Relaxed surfaces of BeSiAs2 (I-42d)

Miller indices refer to the conventional cell with roughly a = 5.3 Å, c = 10.6 Å. A slab's termination, or an adsorbate's site, needn't be the most stable one. Unless it was free, the lattice is the bulk crystal's, which may come from another functional.

A (100) slab (16 As, 8 Be and 8 Si atoms), relaxed in r2SCAN+rVV10:
32
Lattice="5.32 0 0 0 10.6217 0 0 0 24.7046" pbc="T T F"
As 1.982 1.528 6.995
As 3.697 3.407 6.991
Si 0.113 2.49 8.369
Be 2.976 4.849 8.539
Si 3.08 10.461 8.461
Be 4.677 8.739 8.715
As 3.925 6.706 9.469
As 1.262 9.424 9.639
As 1.354 4.009 9.685
As 4.125 1.319 9.952
Be 2.72 2.689 11.008
Si 5.279 5.384 10.971
Si 2.551 7.982 10.982
Be 0.081 0.011 11.128
As 1.41 1.363 12.285
As 4.058 9.308 12.347
As 3.922 3.998 12.358
As 1.25 6.674 12.42
Be 2.579 5.322 13.577
Si 2.701 0.074 13.733
Si 0.109 2.671 13.723
Be 5.26 7.999 13.697
As 3.855 6.63 14.753
As 1.306 9.32 15.019
As 1.398 4.113 15.065
As 4.055 1.395 15.235
Be 3.303 3.429 15.99
Si 4.9 5.15 16.243
Be 5.004 10.16 16.166
Si 2.547 7.801 16.336
As 0.678 6.839 17.71
As 4.283 8.718 17.713
